Relaxed structures from a DFT study of a vacancy of Sn in free-standing monolayer SnO

They can include metastable forms and reference structures, such as a clean host or a free molecule. Learned potentials proposed many of the starting structures, and made any amorphous part.

A slab (O50Sn49, charge +2), relaxed in r2SCAN+rVV10:
99
Lattice="18.7767 0 0 0 18.7767 0 0 0 18" pbc="T T F"
Sn 9.497 1.948 7.41
Sn 13.174 1.838 7.517
Sn 9.568 5.805 7.467
Sn 13.234 5.867 7.457
Sn 5.481 9.18 7.532
Sn 9.353 9.316 7.55
Sn 1.737 9.398 7.546
Sn 9.208 12.934 7.539
Sn 5.625 13.027 7.533
Sn 13.02 16.726 7.466
Sn 9.207 16.898 7.451
Sn 5.529 2.015 7.622
Sn 16.934 5.532 7.593
Sn 5.585 5.57 7.559
Sn 13.3 9.568 7.633
Sn 1.72 5.495 7.689
Sn 17.077 9.532 7.671
Sn 13.128 13.071 7.657
Sn 1.965 13.29 7.656
Sn 2.039 17.087 7.712
Sn 16.745 1.722 7.775
Sn 17.091 13.501 8.012
Sn 5.523 17.01 7.963
O 13.16 3.852 8.417
O 15.074 16.31 8.36
O 0.086 16.651 8.429
O 9.406 0.061 8.543
O 3.515 2.438 8.537
O 7.575 5.703 8.464
O 7.677 2.034 8.605
O 9.611 3.9 8.554
O 1.657 7.411 8.574
O 11.334 9.482 8.621
O 5.533 11.07 8.64
O 9.169 14.92 8.552
O 11.05 16.796 8.618
O 11.39 1.82 8.683
O 18.663 2.049 8.712
O 16.584 3.635 8.7
O 11.465 5.843 8.722
O 15.043 5.758 8.685
O 17.066 7.457 8.678
O 7.347 9.146 8.657
O 3.564 9.271 8.708
O 1.82 11.326 8.653
O 11.11 12.99 8.66
O 3.792 13.062 8.74
O 5.683 14.923 8.68
Sn 16.935 16.848 8.669
O 13.168 18.443 8.747
O 5.711 3.835 8.818
O 5.387 7.279 8.844
O 9.469 7.556 8.841
O 13.334 7.753 8.773
O 9.225 11.064 8.812
O 7.404 12.954 8.849
O 12.921 14.935 8.783
O 7.453 17.061 8.812
O 15.322 9.561 8.876
O 17.164 11.58 8.872
O 15.093 13.283 8.938
O 2.368 15.38 8.871
O 14.729 1.829 9.049
O 0.008 5.283 8.983
O 3.347 5.411 9.02
O 0.02 9.447 9.005
O 13.262 11.331 8.986
O 5.57 0.429 9.065
Sn 1.774 1.679 9.054
O 0.348 13.489 9.113
O 16.554 18.692 9.189
O 2.314 18.575 9.296
O 17.052 15.154 9.736
Sn 11.395 3.85 9.767
Sn 7.695 3.859 9.779
Sn 10.997 14.949 9.82
Sn 11.189 18.675 9.797
Sn 7.661 0.226 9.894
Sn 14.815 3.888 9.888
Sn 7.491 7.396 9.884
Sn 15.172 7.586 9.926
Sn 11.395 7.651 9.925
Sn 7.352 11.04 9.924
Sn 3.712 11.166 9.866
Sn 11.174 11.214 9.945
Sn 7.482 14.916 9.907
O 4.581 16.899 9.853
Sn 3.545 7.426 9.957
Sn 18.765 7.472 9.992
Sn 0.178 11.366 10.088
Sn 15.176 11.368 10.088
Sn 14.698 14.998 10.105
Sn 14.65 0.113 10.214
Sn 4.037 14.852 10.172
Sn 0.513 15.24 10.238
Sn 18.375 3.682 10.321
Sn 3.879 3.801 10.26
O 1.698 3.133 10.379
Sn 4.158 18.726 10.59

A slab (O50Sn49, charge +2), relaxed in r2SCAN+rVV10:
99
Lattice="18.7767 0 0 0 18.7767 0 0 0 18" pbc="T T F"
Sn 16.72 9.198 7.439
Sn 12.837 5.555 7.522
Sn 1.872 9.434 7.508
Sn 16.878 5.542 7.614
Sn 2.024 5.764 7.576
Sn 12.976 9.305 7.605
Sn 5.882 9.559 7.614
Sn 1.723 12.97 7.632
Sn 5.719 13.143 7.599
Sn 13.16 1.805 7.665
Sn 9.247 5.547 7.689
Sn 5.769 5.693 7.731
Sn 9.498 9.547 7.692
Sn 16.729 13.138 7.712
Sn 9.219 1.636 7.752
Sn 13.289 13.325 7.832
Sn 9.616 13.363 7.776
Sn 5.451 16.793 7.793
Sn 9.332 16.904 7.775
Sn 17.006 2.054 7.91
Sn 1.632 16.721 7.938
Sn 13.309 17.015 7.873
Sn 5.329 1.742 8.091
O 2.489 3.778 8.465
O 14.839 5.565 8.486
O 18.612 9.298 8.524
O 16.645 11.089 8.54
O 2.207 -0.001 8.575
O 3.891 9.522 8.582
O 3.698 12.986 8.605
O 12.902 3.706 8.713
O 9.349 7.543 8.676
O 14.86 9.144 8.702
O 13.165 11.282 8.686
O 7.651 13.277 8.745
O 11.386 17.013 8.747
O 11.259 1.635 8.781
Sn 1.966 1.912 8.784
O 15.039 2.193 8.769
O 0.268 5.597 8.846
O 3.878 5.918 8.808
O 12.896 7.346 8.764
O 16.863 7.321 8.759
O 1.934 7.712 8.801
O 5.874 7.677 8.762
O 9.243 3.46 8.865
O 10.999 5.488 8.907
O 7.732 9.622 8.927
O 1.731 11.159 8.869
O 5.782 11.387 8.898
O 9.645 11.528 8.906
O 18.48 12.948 8.9
O 5.552 14.898 8.909
O 7.375 16.836 8.882
O 16.694 0.204 8.955
O 7.249 1.643 8.985
O 5.572 3.767 9.024
O 11.26 9.416 8.989
O 1.694 14.642 8.983
O 3.491 16.561 8.957
O 7.546 5.566 9.06
O 15.057 13.155 9.097
O 11.565 13.444 9.082
O 9.486 15.174 9.087
O 9.287 18.657 9.106
O 13.434 18.757 9.114
O 16.875 4.007 9.187
O 16.899 15.183 9.171
O 13.51 15.406 9.217
O 5.342 18.525 9.17
O 0.11 2.284 9.275
Sn 17.203 17.152 9.422
O 0.322 16.806 9.689
O 3.699 1.851 9.819
Sn 14.869 7.338 9.855
Sn 0.012 7.563 9.88
Sn 3.863 7.775 9.912
Sn 18.549 11.008 9.88
Sn 14.972 11.069 9.927
Sn 3.791 11.246 9.913
Sn 11.134 3.599 9.991
Sn 14.772 3.944 9.961
Sn 11.133 7.432 10.019
Sn 7.627 7.638 10.035
Sn 3.675 14.686 10.036
Sn 11.426 11.341 10.092
Sn 7.669 11.464 10.054
Sn 7.479 14.998 10.087
Sn 11.263 18.752 10.116
Sn 7.483 3.645 10.151
Sn 3.845 4.138 10.188
Sn 11.399 15.251 10.211
Sn 7.369 18.602 10.215
Sn 18.61 4.131 10.337
Sn 0.065 14.551 10.329
Sn 3.582 18.356 10.325
Sn 14.994 0.461 10.453
O 15.571 17.128 10.509
Sn 15.074 14.903 10.561

A slab (O50Sn49, charge +2, net moment 2 μB), relaxed in r2SCAN+rVV10:
99
Lattice="18.7767 0 0 0 18.7767 0 0 0 18" pbc="T T F"
Sn 2.021 13.085 7.405
Sn 2.005 9.508 7.487
Sn 5.969 13.238 7.52
Sn 5.852 9.393 7.555
Sn 16.633 12.981 7.593
Sn 1.905 16.863 7.625
Sn 16.878 16.855 7.64
Sn 9.405 1.889 7.742
Sn 9.335 9.242 7.743
Sn 16.822 9.392 7.678
Sn 9.486 13.245 7.742
Sn 5.635 16.998 7.728
Sn 13.216 16.96 7.748
Sn 13.352 2.041 7.763
Sn 5.475 5.445 7.834
Sn 9.246 5.417 7.787
Sn 1.958 5.656 7.827
Sn 13.129 5.693 7.763
Sn 12.917 9.266 7.8
Sn 12.942 13.082 7.776
Sn 9.441 17.141 7.775
Sn 5.417 1.803 7.919
Sn 16.987 5.819 7.851
Sn 17.152 2.07 8.03
O 18.702 13.045 8.447
O 16.808 0.008 8.537
O 3.986 13.16 8.46
O 3.963 9.544 8.622
O 0.08 9.553 8.638
O 18.755 16.602 8.626
O 7.359 1.826 8.742
O 5.66 7.456 8.701
O 2.025 7.725 8.719
O 9.402 11.251 8.732
O 2.015 11.373 8.722
O 5.918 11.362 8.655
O 11.437 1.936 8.777
O 14.885 9.331 8.828
O 1.906 14.787 8.768
O 16.763 14.805 8.837
O 5.83 15.087 8.764
O 3.739 16.668 8.795
O 2.16 18.697 8.778
O 13.426 0.16 8.916
O 11.196 5.487 8.855
O 15.046 5.824 8.892
O 9.198 7.232 8.925
O 12.895 11.14 8.938
O 16.774 11.224 8.894
O 14.795 13.016 8.898
O 13.1 15.077 8.852
O 9.467 15.308 8.901
O 7.49 17.158 8.91
O 11.406 17.161 8.899
O 13.287 3.838 8.973
O 7.274 5.32 9.009
O 17.002 7.664 9.032
O 7.55 9.313 8.991
O 7.722 13.286 8.96
O 15.095 16.856 9.019
O 9.445 0.188 9.104
O 15.302 2.077 9.127
O 9.335 3.587 9.087
O 3.706 5.688 9.112
O 0.217 5.838 9.073
O 12.996 7.452 9.076
O 11.033 9.197 9.068
O 11.188 13.225 9.115
O 5.362 0.07 9.178
O 5.265 3.448 9.244
O 1.905 3.689 9.17
O 16.996 4.131 9.205
Sn 1.626 1.709 9.326
Sn 18.75 14.81 9.591
O 18.522 2.039 9.709
Sn 0.062 11.336 9.843
Sn 3.971 11.37 9.793
Sn 15.259 0.045 9.853
Sn 3.881 14.827 9.877
Sn 3.843 7.728 9.957
Sn 0.186 7.82 10.029
Sn 7.598 11.304 10.019
Sn 11.403 0.173 10.111
Sn 11.31 3.718 10.106
Sn 7.385 7.398 10.086
Sn 14.971 7.593 10.143
Sn 11.093 11.19 10.146
Sn 14.871 11.167 10.072
Sn 14.937 14.901 10.085
Sn 7.589 15.163 10.066
Sn 11.28 15.185 10.122
Sn 7.487 0.102 10.167
Sn 7.401 3.561 10.198
Sn 15.06 4.01 10.232
Sn 11.087 7.323 10.167
Sn 3.729 18.343 10.422
O 3.21 1.72 10.48
Sn 18.695 4.204 10.47
Sn 3.702 3.922 10.595

A slab (O50Sn49, charge +2, net moment 4 μB), relaxed in r2SCAN+rVV10:
99
Lattice="18.7767 0 0 0 18.7767 0 0 0 18" pbc="T T F"
Sn 9.375 1.976 7.594
Sn 5.813 1.931 7.654
Sn 12.956 1.972 7.656
Sn 9.361 5.943 7.669
Sn 1.844 13.307 7.745
Sn 5.837 16.761 7.708
Sn 9.408 16.752 7.706
Sn 12.955 16.801 7.72
Sn 2.003 17.015 7.687
Sn 16.739 17.036 7.697
Sn 5.562 5.787 7.769
Sn 13.197 5.774 7.756
Sn 1.736 9.339 7.815
Sn 17.049 9.313 7.812
Sn 5.594 13 7.831
Sn 13.203 12.981 7.843
Sn 16.89 13.293 7.756
Sn 1.866 5.428 7.943
Sn 16.961 5.412 7.937
Sn 5.408 9.448 7.882
Sn 13.37 9.402 7.878
Sn 1.991 1.821 8.142
Sn 16.811 1.846 8.148
Sn 9.388 9.586 8.096
Sn 9.417 12.718 8.13
O 18.757 16.875 8.414
O 12.896 0.036 8.745
O 9.36 4.013 8.663
O 5.887 18.75 8.737
O 9.391 18.753 8.652
O 0.016 2.037 8.755
O 5.781 3.867 8.805
O 12.976 3.889 8.837
O 11.248 5.901 8.832
O 1.7 11.403 8.793
O 17.052 11.373 8.786
O 4.015 1.891 8.921
O 7.641 1.977 8.912
O 11.109 2.006 8.903
O 14.782 1.951 8.898
O 7.482 5.906 8.865
O 17.051 7.325 8.94
O 1.762 7.353 8.936
O 3.655 13.222 8.93
O 9.421 14.679 8.891
O 13.014 14.853 8.92
O 4.059 16.832 8.906
O 2.21 18.742 8.933
O 16.56 18.773 8.939
O 15.045 5.568 9.016
O 11.401 9.448 8.955
O 7.375 9.483 8.959
O 7.503 12.838 9.046
O 15.109 13.198 8.983
O 18.746 13.465 8.97
O 5.782 14.841 8.951
O 1.95 15.263 9.017
O 16.777 15.274 9.011
O 7.665 16.736 9.009
O 11.147 16.766 9.026
O 14.695 16.877 8.96
O 3.755 5.585 9.07
O 5.457 7.629 9.083
O 13.308 7.58 9.09
O 9.371 7.754 9.092
O 15.315 9.347 9.076
O 3.465 9.407 9.086
O 5.388 11.236 9.15
O 13.403 11.183 9.138
O 11.324 12.824 9.073
O 0.033 5.329 9.178
O 0.003 9.359 9.176
O 2.05 3.553 9.307
O 16.777 3.568 9.333
O 9.404 11.093 9.613
Sn 18.753 15.377 9.795
Sn 7.651 0.011 10.003
Sn 11.127 0.045 10.007
Sn 7.608 3.915 9.987
Sn 11.13 3.931 9.985
Sn 4.064 18.697 10.037
Sn 18.765 11.377 10.117
Sn 7.573 14.869 10.142
Sn 11.244 14.88 10.145
Sn 3.864 15.058 10.135
Sn 14.711 18.754 10.05
Sn 4.042 3.726 10.206
Sn 14.755 3.75 10.201
Sn 0.016 7.384 10.241
Sn 3.6 7.497 10.228
Sn 15.188 7.454 10.214
Sn 7.407 7.612 10.167
Sn 11.347 7.586 10.159
Sn 3.487 11.343 10.176
Sn 15.286 11.292 10.183
Sn 14.894 15.068 10.152
Sn 0.025 3.53 10.33
Sn 11.512 11.121 10.406
Sn 7.287 11.155 10.402

A slab (O50Sn49), relaxed in r2SCAN+rVV10:
99
Lattice="18.7767 0 0 0 18.7767 0 0 0 18" pbc="T T F"
Sn 9.381 2.019 7.528
Sn 5.903 13.092 7.547
Sn 12.875 13.116 7.546
Sn 1.988 13.198 7.534
Sn 16.792 13.214 7.532
Sn 1.972 16.789 7.519
Sn 16.827 16.797 7.523
Sn 9.396 5.542 7.594
Sn 9.401 9.132 7.629
Sn 5.699 9.306 7.607
Sn 13.089 9.314 7.605
Sn 1.916 9.573 7.568
Sn 16.844 9.577 7.566
Sn 9.39 13.113 7.621
Sn 5.709 16.975 7.606
Sn 13.063 16.983 7.605
Sn 9.38 17.124 7.616
Sn 5.37 1.971 7.665
Sn 13.399 1.953 7.66
Sn 5.397 5.586 7.678
Sn 13.39 5.566 7.676
Sn 1.72 5.7 7.787
Sn 17.048 5.683 7.788
O 0.013 16.425 8.192
Sn 1.436 1.682 8.523
Sn 17.359 1.67 8.523
O 7.381 2.044 8.578
O 11.384 2.031 8.569
O 9.398 11.061 8.642
O 4.016 13.104 8.595
O 14.763 13.133 8.593
O 0.002 13.234 8.591
O 5.899 15.005 8.625
O 12.873 15.024 8.633
O 7.364 5.524 8.651
O 11.429 5.511 8.656
O 16.916 7.727 8.746
O 3.821 9.498 8.737
O 18.763 9.657 8.658
O 5.865 11.192 8.726
O 12.92 11.213 8.715
O 9.383 15.192 8.652
O 5.512 0.181 8.82
O 13.259 0.176 8.831
O 9.377 0.282 8.803
O 5.5 7.434 8.828
O 13.29 7.425 8.808
O 1.84 7.738 8.761
O 7.552 9.135 8.817
O 11.25 9.14 8.824
O 14.952 9.506 8.755
O 1.967 11.419 8.811
O 16.799 11.434 8.802
O 2.101 14.951 8.803
O 16.693 14.964 8.81
O 7.52 17.14 8.833
O 11.24 17.147 8.825
O 1.985 18.521 8.806
O 16.82 18.508 8.828
O 13.411 3.723 8.944
O 5.368 3.752 8.946
O 9.39 3.776 8.858
O 9.403 7.231 8.915
O 7.702 13.102 8.945
O 11.077 13.115 8.946
O 3.996 16.8 8.872
O 14.79 16.807 8.854
O 3.412 1.914 9.048
O 15.377 1.893 9.037
O 1.601 3.77 9.013
O 17.181 3.755 9.021
O 15.26 5.636 8.983
O 3.513 5.66 8.976
O 18.771 5.88 9.098
Sn 0.008 15.083 9.777
Sn 7.46 0.235 9.923
Sn 11.302 0.234 9.922
Sn 11.356 3.74 9.922
Sn 7.425 3.754 9.923
Sn 3.903 11.345 9.889
Sn 14.871 11.365 9.888
Sn 18.77 11.477 9.885
Sn 3.971 14.917 9.895
Sn 14.814 14.935 9.894
Sn 7.604 15.103 9.933
Sn 11.165 15.113 9.934
O 0.013 1.83 10.029
Sn 7.454 7.317 9.975
Sn 11.347 7.313 9.973
Sn 15.107 7.64 9.993
Sn 3.666 7.65 9.995
Sn 18.765 7.864 9.984
Sn 7.627 11.131 9.958
Sn 11.165 11.142 9.957
Sn 3.741 18.606 10.046
Sn 15.044 18.603 10.045
Sn 3.577 3.811 10.155
Sn 15.202 3.784 10.155
Sn 0.002 4.018 10.481

A slab (O50Sn49), relaxed in r2SCAN+rVV10:
99
Lattice="18.7767 0 0 0 18.7767 0 0 0 18" pbc="T T F"
Sn 9.491 12.922 7.4
Sn 13.283 12.939 7.423
Sn 9.478 16.84 7.434
Sn 13.063 16.931 7.386
Sn 12.996 2.06 7.537
Sn 16.809 17.027 7.529
Sn 9.297 1.94 7.596
Sn 16.872 1.873 7.584
Sn 5.662 5.74 7.644
Sn 13.11 5.727 7.634
Sn 13.328 9.249 7.607
Sn 1.748 9.319 7.566
Sn 9.338 9.45 7.555
Sn 5.439 9.539 7.57
Sn 5.521 13.201 7.557
Sn 16.95 13.258 7.612
Sn 1.999 5.366 7.661
Sn 17.043 5.383 7.673
Sn 9.233 5.832 7.666
Sn 17.089 9.263 7.661
Sn 1.739 13.278 7.677
Sn 5.578 16.81 7.652
Sn 1.994 1.703 7.794
Sn 5.601 1.813 8.006
O 0.092 2.041 8.441
O 7.503 13.006 8.437
O 13.121 14.897 8.405
O 12.975 0.094 8.505
O 11.423 12.887 8.55
O 9.524 14.782 8.485
O 3.58 16.369 8.519
O 16.649 0.058 8.643
O 1.829 7.384 8.643
O 11.342 9.355 8.582
O 7.32 9.618 8.644
O 1.706 11.363 8.561
O 18.759 16.658 8.584
O 14.797 16.943 8.645
O 9.467 18.748 8.586
O 14.799 2.026 8.723
O 9.221 3.879 8.723
O 15.076 5.576 8.685
O 5.532 7.696 8.745
O 13.359 11.071 8.743
O 17.08 11.333 8.718
O 15.065 13.071 8.706
O 16.683 15.137 8.695
O 7.733 16.767 8.693
O 11.28 16.808 8.688
O 11.137 2.026 8.789
O 5.738 3.873 8.78
O 12.968 3.948 8.814
O 3.82 5.694 8.802
O 11.097 5.837 8.772
O 17.147 7.264 8.759
O 15.312 9.248 8.842
O 3.538 9.455 8.767
O 9.422 11.214 8.831
O 5.332 11.453 8.809
O 5.756 14.958 8.773
O 7.516 1.747 8.922
O 2.364 3.447 8.897
O 0.228 5.272 8.903
O 13.24 7.502 8.944
O 9.239 7.766 8.868
O 16.878 3.635 9.014
O 7.442 5.847 8.976
O 0.058 9.323 8.986
O 3.391 13.386 8.988
O 0.06 13.47 8.982
Sn 1.818 17.118 9.019
O 5.634 18.359 9.12
O 2.377 0.191 9.376
Sn 11.349 14.853 9.697
Sn 11.27 0.003 9.814
Sn 14.877 0.063 9.795
Sn 7.702 14.874 9.759
Sn 14.832 15.062 9.782
O 4.583 1.887 9.851
Sn 11.125 3.889 9.942
Sn 3.668 7.563 9.915
Sn 11.393 11.169 9.851
Sn 15.176 11.228 9.916
Sn 3.524 11.344 9.946
Sn 7.455 11.367 9.859
Sn 0.046 3.439 10.011
Sn 14.914 3.761 9.978
Sn 7.508 3.864 10.031
Sn 0.135 7.286 9.992
Sn 15.2 7.368 9.972
Sn 11.224 7.639 9.958
Sn 7.367 7.776 9.985
Sn 0.022 11.293 9.983
Sn 7.719 18.567 9.958
Sn 3.971 3.907 10.221
Sn 3.892 15.003 10.241
Sn 18.386 15.146 10.228
O 1.77 15.667 10.357
Sn 4.195 0.064 10.614

A slab (O50Sn49, net moment 2 μB), relaxed in r2SCAN+rVV10:
99
Lattice="18.7767 0 0 0 18.7767 0 0 0 18" pbc="T T F"
Sn 1.978 16.791 7.683
Sn 16.802 16.787 7.685
Sn 9.392 2.056 7.818
Sn 9.394 5.636 7.826
Sn 9.388 9.163 7.78
Sn 5.585 9.321 7.797
Sn 13.19 9.336 7.795
Sn 1.826 9.569 7.814
Sn 16.947 9.578 7.812
Sn 9.381 13.018 7.797
Sn 5.836 13.057 7.751
Sn 12.934 13.063 7.752
Sn 1.946 13.259 7.768
Sn 16.84 13.263 7.767
Sn 5.807 16.923 7.812
Sn 12.962 16.914 7.812
Sn 9.383 17.027 7.847
Sn 5.528 1.971 7.888
Sn 13.25 1.958 7.89
Sn 5.447 5.645 7.862
Sn 13.335 5.647 7.862
Sn 1.769 5.67 7.892
Sn 16.992 5.67 7.893
Sn 1.787 1.698 8.297
Sn 16.982 1.689 8.304
O 0.004 16.519 8.382
O 3.954 13.136 8.831
O 14.825 13.144 8.821
O 5.921 14.948 8.835
O 12.848 14.945 8.847
O 9.379 15.04 8.836
O 7.457 2.074 8.932
O 11.325 2.066 8.937
O 7.389 5.636 8.889
O 11.4 5.638 8.894
O 1.766 7.637 8.918
O 16.997 7.644 8.912
O 7.48 9.177 8.913
O 11.297 9.187 8.914
O 9.383 11.008 8.886
O 0.006 13.328 8.874
O 16.655 18.545 8.91
O 2.124 18.555 8.901
O 5.663 0.123 8.999
O 13.109 0.105 8.999
O 9.387 0.235 8.991
O 5.458 7.487 9.045
O 13.322 7.499 9.035
O 3.684 9.477 8.974
O 15.09 9.495 8.973
O 5.735 11.169 8.959
O 13.037 11.184 8.963
O 1.902 11.462 9.007
O 16.88 11.471 9.01
O 2.092 15.038 9.031
O 16.696 15.036 9.037
O 4.08 16.789 9.032
O 14.701 16.778 9.019
O 1.785 3.704 9.076
O 16.975 3.696 9.076
O 5.462 3.827 9.11
O 13.32 3.819 9.102
O 9.395 3.882 9.103
O 3.547 5.672 9.109
O 15.223 5.674 9.124
O 9.394 7.364 9.129
O 18.774 9.62 9.05
O 7.658 12.998 9.094
O 11.104 13.001 9.09
O 7.593 17.033 9.113
O 11.172 17.026 9.112
O 3.654 1.889 9.214
O 15.116 1.871 9.226
O 18.766 5.669 9.186
O 18.773 1.811 9.311
Sn 0.004 15.202 10.003
Sn 7.569 11.082 10.141
Sn 11.2 11.089 10.141
Sn 3.822 11.353 10.115
Sn 14.955 11.365 10.114
Sn 3.975 14.947 10.106
Sn 14.805 14.944 10.104
Sn 7.618 14.986 10.143
Sn 11.144 14.984 10.145
Sn 7.524 0.168 10.178
Sn 11.249 0.16 10.18
Sn 11.337 3.85 10.181
Sn 7.449 3.853 10.181
Sn 7.433 7.427 10.172
Sn 11.352 7.434 10.171
Sn 3.611 7.614 10.186
Sn 15.16 7.626 10.186
Sn 18.77 7.7 10.19
Sn 0.002 11.53 10.16
Sn 3.833 18.598 10.187
Sn 14.939 18.582 10.189
Sn 3.66 3.82 10.303
Sn 15.11 3.813 10.307
Sn 18.77 3.781 10.317

A slab (O50Sn49, charge +1, net moment 1 μB), relaxed in r2SCAN+rVV10:
99
Lattice="18.7767 0 0 0 18.7767 0 0 0 18" pbc="T T F"
Sn 9.513 12.915 7.428
Sn 13.271 12.93 7.436
Sn 9.464 16.834 7.432
Sn 13.052 16.932 7.393
Sn 9.252 1.951 7.572
Sn 12.973 2.086 7.557
Sn 5.647 5.76 7.636
Sn 13.33 9.227 7.645
Sn 1.734 9.352 7.559
Sn 9.36 9.434 7.59
Sn 5.453 9.551 7.58
Sn 5.549 13.187 7.572
Sn 16.938 13.253 7.612
Sn 16.809 17.012 7.552
Sn 1.988 5.42 7.667
Sn 13.125 5.7 7.697
Sn 9.235 5.842 7.672
Sn 17.069 9.28 7.675
Sn 1.732 13.289 7.691
Sn 5.587 16.791 7.653
Sn 2.029 1.713 7.807
Sn 17.054 5.358 7.778
Sn 5.582 1.817 7.995
Sn 16.888 1.897 7.993
O 13.119 14.92 8.393
O 0.109 2.039 8.524
O 7.528 13 8.461
O 9.542 14.795 8.502
O 3.582 16.357 8.523
O 12.988 0.152 8.551
O 1.807 7.405 8.639
O 11.364 9.325 8.637
O 1.68 11.372 8.57
O 11.441 12.897 8.604
O 18.747 16.669 8.582
O 9.438 18.759 8.569
O 9.198 3.886 8.719
O 7.339 9.605 8.668
O 17.062 11.338 8.724
O 15.054 13.08 8.719
O 16.655 15.157 8.68
O 7.725 16.759 8.702
O 11.285 16.848 8.69
O 14.775 16.972 8.683
O 16.655 0.043 8.77
O 11.103 2.038 8.753
O 14.879 2.043 8.752
O 5.713 3.882 8.767
O 15.103 5.519 8.8
O 3.796 5.704 8.805
O 11.118 5.805 8.789
O 17.143 7.249 8.779
O 5.518 7.706 8.756
O 3.527 9.469 8.755
O 13.364 11.063 8.759
O 5.348 11.449 8.841
O 5.758 14.943 8.799
O 7.49 1.759 8.914
O 12.981 3.899 8.893
O 9.256 7.742 8.91
O 15.317 9.242 8.891
O 9.45 11.201 8.862
O 2.325 3.447 8.955
O 0.239 5.279 8.957
O 7.424 5.854 8.963
O 13.271 7.466 8.993
O 0.035 9.334 8.997
O 3.381 13.374 9.007
O 0.032 13.478 8.991
Sn 1.818 17.098 9.006
O 5.624 18.369 9.104
O 16.931 3.6 9.228
O 2.363 0.181 9.349
Sn 11.355 14.871 9.715
Sn 11.22 0.023 9.812
Sn 14.789 0.015 9.847
O 4.547 1.893 9.835
Sn 7.711 14.871 9.782
Sn 14.819 15.046 9.792
Sn 3.66 7.589 9.918
Sn 11.408 11.161 9.894
Sn 15.17 11.237 9.944
Sn 7.474 11.358 9.888
Sn 7.485 3.877 10.026
Sn 11.076 3.871 9.961
Sn 0.137 7.345 10.018
Sn 15.211 7.384 10.034
Sn 11.227 7.612 10.004
Sn 7.361 7.769 10.005
Sn 0.008 11.309 9.998
Sn 3.523 11.343 9.961
Sn 7.7 18.574 9.955
Sn 0.233 3.492 10.108
Sn 14.872 3.777 10.095
Sn 3.994 3.925 10.234
Sn 18.382 15.147 10.247
Sn 3.895 14.991 10.251
O 1.752 15.654 10.344
Sn 4.188 0.063 10.607

A slab (O50Sn49, charge +1, net moment 1 μB), relaxed in r2SCAN+rVV10:
99
Lattice="18.7767 0 0 0 18.7767 0 0 0 18" pbc="T T F"
Sn 2.094 13.07 7.507
Sn 16.676 13.055 7.512
Sn 9.393 1.919 7.607
Sn 9.38 5.463 7.634
Sn 5.787 9.32 7.644
Sn 1.994 9.512 7.599
Sn 16.794 9.507 7.603
Sn 12.848 13.144 7.615
Sn 5.927 13.166 7.612
Sn 1.933 16.808 7.564
Sn 16.822 16.809 7.562
Sn 5.628 16.986 7.645
Sn 13.153 16.984 7.649
Sn 5.346 1.925 7.715
Sn 13.437 1.942 7.724
Sn 5.465 5.545 7.705
Sn 13.303 5.561 7.711
Sn 9.378 9.189 7.688
Sn 12.98 9.309 7.651
Sn 9.39 13.197 7.692
Sn 9.398 17.158 7.665
Sn 1.757 5.757 7.816
Sn 17.027 5.769 7.817
O 18.773 13.074 8.436
O 18.763 16.506 8.428
Sn 1.422 1.794 8.477
Sn 17.341 1.804 8.474
O 7.344 1.928 8.63
O 11.441 1.941 8.639
O 0.011 9.624 8.627
O 7.401 5.441 8.737
O 11.358 5.451 8.733
O 9.382 11.164 8.698
O 5.901 11.255 8.744
O 4.019 13.121 8.65
O 14.752 13.095 8.659
O 12.959 15.064 8.744
O 1.953 18.616 8.676
O 16.8 18.627 8.66
O 5.602 7.411 8.828
O 3.924 9.479 8.774
O 14.856 9.467 8.764
O 12.869 11.232 8.756
O 16.755 11.342 8.844
O 2.028 11.356 8.836
O 1.983 14.811 8.825
O 16.775 14.797 8.824
O 5.822 15.078 8.754
O 9.396 15.277 8.751
O 3.778 16.752 8.841
O 7.479 17.165 8.811
O 11.314 17.162 8.822
O 5.397 0.105 8.881
O 13.384 0.114 8.878
O 9.386 3.654 8.909
O 9.374 7.225 8.877
O 13.164 7.414 8.852
O 1.911 7.758 8.86
O 16.884 7.765 8.876
O 7.581 9.194 8.939
O 11.173 9.186 8.937
O 14.992 16.75 8.86
O 9.398 0.234 8.963
O 5.383 3.706 8.99
O 13.391 3.732 8.997
O 1.612 3.852 9.027
O 17.162 3.865 9.023
O 3.582 5.673 8.981
O 15.2 5.693 8.978
O 7.687 13.214 9.011
O 11.091 13.202 9.015
O 3.372 1.949 9.11
O 15.396 1.967 9.119
O 0.006 5.952 9.112
Sn 18.768 14.843 9.567
Sn 3.969 11.319 9.932
Sn 14.808 11.299 9.937
Sn 0.005 11.389 9.852
Sn 3.919 14.912 9.949
Sn 7.421 0.184 9.994
Sn 11.368 0.189 9.998
O 18.768 1.9 9.978
Sn 7.426 3.67 9.986
Sn 11.345 3.682 9.988
Sn 7.489 7.299 10.022
Sn 11.264 7.299 10.027
Sn 3.774 7.632 10.036
Sn 15.008 7.638 10.043
Sn 0.011 7.884 10.046
Sn 7.632 11.203 10.027
Sn 11.132 11.192 10.031
Sn 14.85 14.898 9.953
Sn 7.592 15.192 10.008
Sn 11.195 15.183 10.009
Sn 3.61 18.623 10.054
Sn 15.163 18.629 10.058
Sn 3.595 3.843 10.194
Sn 15.183 3.864 10.197
Sn -0.002 4.082 10.493
